Relaxed structures: In0.375Ga0.625As0.0625Sb0.9375/In0.1875Al0.125Ga0.6875Sb on In0.125Al0.875Sb(001)

Each layer is strained to the substrate's lattice, and an alloy is one quasirandom cell.

Bulk In0.375Ga0.625As0.0625Sb0.9375, strained in its (001) plane (1 As, 10 Ga, 6 In and 15 Sb atoms), relaxed in r2SCAN+rVV10:
32
Lattice="8.7823 0 0 0 8.7823 0 0 0 12.5336" pbc="T T T"
In 4.431 0.002 0.742
Ga 4.432 4.391 0.736
In 8.733 4.403 0.756
In 8.725 8.769 0.763
Sb 2.305 4.415 2.257
Sb 6.463 4.41 2.437
Sb 2.199 8.76 2.376
Sb 6.559 8.767 2.555
In 2.227 2.236 3.964
Ga 6.535 2.233 3.975
In 2.33 6.547 4.053
Ga 6.456 6.553 4.061
Sb 8.689 2.301 5.505
Sb 8.696 6.486 5.501
Sb 4.471 2.193 5.618
As 4.486 6.58 5.617
Ga 4.429 4.485 7.024
Ga 4.434 8.68 7.028
Ga 8.753 4.399 7.092
In 8.761 8.781 7.093
Sb 2.214 4.409 8.537
Sb 6.574 4.411 8.59
Sb 2.319 8.763 8.637
Sb 6.478 8.763 8.689
Ga 2.249 2.228 10.099
Ga 6.541 2.228 10.106
Ga 2.235 6.553 10.125
Ga 6.558 6.554 10.138
Sb 8.772 2.194 11.557
Sb 8.775 6.587 11.564
Sb 4.408 2.294 11.67
Sb 4.408 6.489 11.674

Bulk In0.1875Al0.125Ga0.6875Sb, strained in its (001) plane (2 Al, 11 Ga, 3 In and 16 Sb atoms), relaxed in r2SCAN+rVV10:
32
Lattice="8.7823 0 0 0 8.7823 0 0 0 12.3655" pbc="T T T"
In 4.395 0 0.776
Ga 4.395 4.395 0.766
Ga 8.779 4.394 0.771
In 8.779 8.781 0.778
Sb 2.184 4.392 2.287
Sb 6.598 4.395 2.291
Sb 2.196 0.002 2.483
Sb 6.586 0 2.488
Ga 2.18 2.253 3.886
Ga 6.602 2.254 3.888
Ga 2.179 6.532 3.885
Ga 6.602 6.532 3.886
Sb 0 2.219 5.429
Sb 4.391 2.297 5.358
Sb 4.392 6.487 5.354
Sb 8.779 6.564 5.425
Ga -0.001 4.394 6.946
Ga 4.393 4.395 6.946
In 4.392 8.78 6.956
Al 8.78 8.779 6.962
Sb 2.196 4.393 8.444
Sb 6.587 4.391 8.45
Sb 6.664 0 8.589
Sb 2.115 8.768 8.583
Al 2.185 2.239 10.026
Ga 6.6 2.248 10.025
Ga 2.184 6.528 10.023
Ga 6.598 6.534 10.024
Sb 4.402 2.286 11.525
Sb 8.775 2.296 11.544
Sb 0 6.488 11.538
Sb 4.391 6.5 11.518

A superlattice of the two layers (2 Al, 2 As, 30 Ga, 16 In and 46 Sb atoms), relaxed in r2SCAN:
96
Lattice="8.7823 0 0 0 8.7823 0 0 0 37.3474" pbc="T T T"
In 4.438 0.003 0.758
Ga 4.443 4.396 0.756
In 8.708 8.751 0.797
In 8.721 4.423 0.861
Sb 2.326 4.424 2.289
Sb 2.201 8.755 2.384
Sb 6.441 4.416 2.493
Sb 6.549 8.763 2.589
In 2.233 2.232 3.972
Ga 6.527 2.229 4.006
In 2.335 6.556 4.075
Ga 6.444 6.559 4.098
Sb 8.693 2.304 5.512
Sb 8.698 6.487 5.513
Sb 4.463 2.191 5.639
As 4.481 6.583 5.646
Ga 4.425 4.484 7.04
Ga 4.432 8.68 7.043
In 8.765 0.002 7.093
Ga 8.755 4.399 7.097
Sb 2.211 4.411 8.547
Sb 6.576 4.41 8.594
Sb 2.318 8.762 8.638
Sb 6.482 8.764 8.684
Ga 2.25 2.223 10.092
Ga 6.545 2.222 10.1
Ga 2.235 6.56 10.125
Ga 6.558 6.56 10.131
Sb 8.776 2.177 11.544
Sb 8.775 6.602 11.551
Sb 4.409 2.287 11.657
Sb 4.41 6.494 11.665
Ga 4.434 4.387 13.243
In 8.736 4.401 13.236
In 4.425 0.003 13.272
In 8.723 8.768 13.303
Sb 2.293 4.411 14.74
Sb 6.484 4.403 14.915
Sb 2.201 8.754 14.916
Sb 6.551 8.763 15.086
In 2.211 2.255 16.47
Ga 6.55 2.251 16.473
In 2.318 6.514 16.559
Ga 6.468 6.521 16.553
Sb 8.682 2.305 18.027
Sb 8.689 6.48 18.019
Sb 4.476 2.286 18.087
As 4.496 6.474 18.078
Ga 8.743 4.4 19.615
Ga 4.439 4.481 19.578
In 4.436 8.678 19.57
In 8.742 8.78 19.601
Sb 2.195 4.418 21.064
Sb 6.594 4.415 21.152
Sb 2.205 8.767 21.243
Sb 6.579 8.771 21.333
Ga 2.2 2.251 22.639
Ga 6.583 2.253 22.706
Ga 2.172 6.539 22.681
Ga 6.608 6.539 22.737
Sb 0.016 2.217 24.194
Sb 4.376 2.297 24.162
Sb 4.379 6.49 24.162
Sb 0.01 6.569 24.239
Al 0.005 0.009 25.745
Ga 0.007 4.384 25.726
Ga 4.385 4.396 25.745
In 4.383 0 25.755
Sb 2.188 4.389 27.231
Sb 6.595 4.387 27.226
Sb 6.671 0.003 27.364
Sb 2.107 8.771 27.371
Al 2.177 2.238 28.801
Ga 6.607 2.246 28.802
Ga 2.175 6.528 28.796
Ga 6.607 6.535 28.795
Sb 4.397 2.287 30.271
Sb 8.779 2.296 30.325
Sb 0.003 6.489 30.319
Sb 4.388 6.499 30.268
In 0.006 0 31.923
In 4.383 0.004 31.874
Ga 0.003 4.394 31.915
Ga 4.387 4.391 31.869
Sb 2.204 4.388 33.418
Sb 6.577 4.392 33.386
Sb 2.217 0.008 33.616
Sb 6.564 0.005 33.581
Ga 2.202 2.255 35.032
Ga 6.581 2.255 34.976
Ga 2.216 6.533 35.008
Ga 6.567 6.533 34.957
Sb 8.755 6.553 36.431
Sb 8.753 2.229 36.489
Sb 4.421 2.301 36.51
Sb 4.421 6.489 36.504
